Relaxed structures: Fd-3m TiW(110) [bcc (110)] on Fm-3m Cu(111)

2 cells of TiW(110) on 10 of Cu(111), with [1-10] along [1-21]; the film is strained by −0.5% and −2.5% in the plane and +1.7% along its normal. The learned potential PET-MAD placed the film on the substrate, for up to three pairs of terminations. DFT then relaxed up to 6 Å on each side of the interface, with the rest of the substrate held and the rest of the film rigid, and the same atoms of each slab alone.

The interface (60 Cu, 24 Ti and 24 W atoms), relaxed in r2SCAN+rVV10:
108
Lattice="0 4.3716 0 -12.6197 0 0 0 0 38.4" pbc="T T F"
Cu -11.357 0.724 7.306
Cu -8.833 0.724 7.306
Cu -6.309 0.724 7.306
Cu -3.785 0.724 7.306
Cu -1.261 0.724 7.306
Cu -10.095 2.909 7.306
Cu -7.571 2.909 7.306
Cu -5.047 2.909 7.306
Cu -2.523 2.909 7.306
Cu 0.001 2.909 7.306
Cu -10.096 1.452 9.333
Cu -7.572 1.452 9.333
Cu -5.048 1.452 9.333
Cu -2.524 1.452 9.333
Cu 0 1.452 9.333
Cu -11.358 3.638 9.333
Cu -8.834 3.638 9.333
Cu -6.31 3.638 9.333
Cu -3.786 3.638 9.333
Cu -1.262 3.638 9.333
Cu -12.615 0.002 11.366
Cu -10.091 0.002 11.366
Cu -7.567 0.002 11.366
Cu -5.043 0.002 11.366
Cu -2.519 0.002 11.366
Cu -11.353 2.188 11.366
Cu -8.829 2.188 11.366
Cu -6.305 2.188 11.366
Cu -3.781 2.188 11.366
Cu -1.257 2.188 11.366
Cu -11.346 0.718 13.419
Cu -8.82 0.74 13.405
Cu -6.311 0.738 13.409
Cu -3.792 0.73 13.407
Cu -1.258 0.706 13.418
Cu -12.615 2.893 13.418
Cu -10.081 2.917 13.407
Cu -7.563 2.924 13.41
Cu -5.054 2.925 13.405
Cu -2.526 2.903 13.42
Cu -10.067 1.466 15.447
Cu -5.071 1.499 15.442
Cu -3.807 3.646 15.448
Cu -8.805 3.689 15.444
Cu -12.616 1.371 15.475
Cu -2.524 1.398 15.458
Cu -7.561 1.521 15.478
Cu -11.349 3.588 15.456
Cu -1.258 3.555 15.476
Cu -6.316 3.706 15.477
Cu -5.032 0.136 17.521
Cu -11.358 2.005 17.523
Cu -3.776 2.16 17.462
Cu -8.844 2.334 17.527
Cu -2.518 4.175 17.529
Cu -10.102 4.363 17.462
Cu -7.583 0.207 17.573
Cu -1.265 1.916 17.576
Cu -6.291 2.388 17.569
Cu -12.61 4.108 17.573
Ti -9.255 1.013 19.738
Ti -2.954 1.094 19.736
Ti -4.591 3.203 19.737
Ti -10.892 3.275 19.735
W -6.176 0.971 19.819
W -12.484 1.138 19.823
W -7.67 3.155 19.819
W -1.362 3.325 19.825
Ti -7.715 1.019 22.039
W -4.55 1.04 22.03
W -10.859 1.067 22.03
Ti -1.408 1.089 22.038
W -9.296 3.224 22.03
Ti -6.131 3.205 22.039
Ti -12.438 3.275 22.038
W -2.987 3.255 22.03
Ti -9.296 1.048 24.281
W -6.133 1.043 24.298
W -12.443 1.063 24.298
Ti -2.985 1.059 24.282
Ti -10.861 3.245 24.282
W -7.713 3.229 24.298
Ti -4.55 3.233 24.281
W -1.403 3.249 24.298
W -10.866 1.054 26.576
Ti -7.711 1.053 26.577
W -4.556 1.054 26.576
Ti -1.401 1.053 26.577
Ti -12.444 3.239 26.577
W -9.29 3.239 26.577
Ti -6.134 3.239 26.577
W -2.98 3.239 26.577
Ti -9.282 1.053 28.823
Ti -2.972 1.053 28.823
Ti -10.873 3.237 28.823
Ti -4.563 3.237 28.823
W -12.456 1.052 28.864
W -6.146 1.052 28.864
W -7.699 3.239 28.863
W -1.389 3.239 28.863
W -10.864 1.05 30.956
W -4.554 1.05 30.956
W -9.295 3.232 30.952
W -2.985 3.232 30.952
Ti -7.732 1.047 31.144
Ti -1.422 1.047 31.144
Ti -12.423 3.234 31.145
Ti -6.113 3.234 31.145

The strained slab of Fd-3m TiW(110) [bcc (110)] alone (24 Ti and 24 W atoms), relaxed in r2SCAN+rVV10:
48
Lattice="0 4.3716 0 -12.6197 0 0 0 0 25.6" pbc="T T F"
Ti -4.613 3.239 7.05
Ti -9.236 1.052 7.051
Ti -2.925 1.053 7.051
Ti -10.922 3.238 7.05
W -12.483 1.052 7.279
W -6.173 1.053 7.279
W -7.676 3.238 7.278
W -1.366 3.238 7.278
W -10.856 1.053 9.37
Ti -7.718 1.053 9.411
W -4.546 1.053 9.37
Ti -1.408 1.053 9.411
Ti -12.44 3.239 9.41
W -9.303 3.239 9.37
Ti -6.13 3.239 9.411
W -2.993 3.239 9.37
Ti -9.305 1.053 11.632
Ti -2.995 1.053 11.632
Ti -10.854 3.239 11.632
Ti -4.543 3.239 11.632
W -12.438 1.053 11.666
W -6.128 1.053 11.666
W -7.721 3.239 11.666
W -1.411 3.239 11.666
W -10.868 1.054 13.938
Ti -7.713 1.053 13.938
W -4.558 1.054 13.938
Ti -1.403 1.053 13.938
Ti -12.445 3.239 13.938
W -9.291 3.239 13.938
Ti -6.136 3.239 13.938
W -2.982 3.239 13.938
W -12.458 1.052 16.225
Ti -9.283 1.053 16.184
W -6.148 1.052 16.225
Ti -2.974 1.053 16.184
Ti -10.875 3.237 16.184
W -7.701 3.239 16.225
Ti -4.565 3.237 16.184
W -1.391 3.239 16.225
W -10.866 1.05 18.317
W -4.556 1.05 18.317
W -9.296 3.232 18.313
W -2.987 3.232 18.313
Ti -7.734 1.047 18.505
Ti -1.424 1.047 18.505
Ti -12.425 3.234 18.506
Ti -6.115 3.234 18.506
